Crystal record: Ni2GaSb (P-6m2)

Ni2GaSb was built from Ni2SnSb (P-6m2; itself a constructed crystal) by replacing Sn by Ga.

How was it computed?
We optimised the atoms and lattice with plane-wave r2SCAN in our DFT code, keeping the symmetry. For comparison we relaxed it with the hybrid HSE06 (our DFT code).

Computing times, on virtual CPUs of a shared AMD EPYC server
Method | k-points | One run
r2SCAN (our DFT code) | 10×10×7 | 32 s on 1 CPU
TM (VASP) | 10×10×7 | not given
r2SCAN+rVV10 (our DFT code) | 10×10×7 | 24 s on 1 CPU
HSE06 (our DFT code) | 8×8×6 | 67 s on 2 CPUs
PBEsol+DMFT (w2dynamics) | 20×20×12 | not given
One run is the wall time to compute the 4-atom cell from scratch, at fixed geometry with those k-points, plus any analysis of its bands, orbitals and charges, which differs between methods. DMFT's k-points and times are for primitive cells, which can have fewer atoms, and one run covers its bands and all the iterations of its loop.

The properties listed below are for a state with no moment on Ni. The plasma energy is the unscreened one, from the bands' slopes on the Fermi surface, which was sampled on a fine grid of its own, and not on the k-mesh. It is not the plasmon's energy, which is shifted by transitions between bands. Among metals that have been measured, Drude fits to optical data mostly come within 10% of such values for simple and noble metals. They are up to about 40% lower for transition metals and their compounds, and lower still for strongly correlated ones. The mean over directions is a root mean square, and can be far from the value in any one direction: here the values in the basal plane and along c differ by a factor of up to 1.5. The resistivity is only the part that phonons cause in a perfect, ordered crystal, by the Boltzmann equation with harmonic phonons and no thermal expansion. In tests, half of 74 compounds measured 1.1 to 2 times r2SCAN's value, or 1.2 to 2.1 times PBEsol's, in part from their defects. A quarter measured more, carbides often several times as much, and a few about a third less than was computed. The mean over directions is the inverse of the mean conductivity, and is near a polycrystal's value. HSE06 tends to make a metal's bands too wide and its moments too large, so a GGA is often nearer to measurement.

Where are the atoms?
The crystal is hexagonal, P-6m2 (No. 187), with a = 3.805 Å, c = 4.945 Å. Its sites are Ni 2g (0, 0, 0.244); Ga 1c (1/3, 2/3, 0); Sb 1f (2/3, 1/3, 1/2).

What is known of its stability?
At 0 K, r2SCAN finds no imaginary vibration in a supercell of 128 atoms.

What does the calculation predict?
Formation energy (eV/atom): r2SCAN gives −0.248, HSE06 gives −0.308
Volume per atom (Å³): r2SCAN gives 15.50, HSE06 gives 15.42
Resistivity from phonons at 300 K (mean over directions), in μΩ cm: r2SCAN gives 8.83
Drude plasma energy (mean over directions), in eV: r2SCAN gives 6.78

It has no band gap in r2SCAN. It has none in HSE06 either. BLYP in the program VASP disagrees on the volume per atom, giving 17.08 Å³. Dynamical mean-field theory (PBEsol+DMFT in w2dynamics; U = 8.5 eV and J = 0.93 eV on Ni d; a static U of 2 eV on Sb p) describes the paramagnet at 600 K. Such results depend on U and J, and some true Mott insulators stay metals. The paramagnet is a Fermi liquid. It has a mass enhancement of 1.2 and no large unscreened d moment.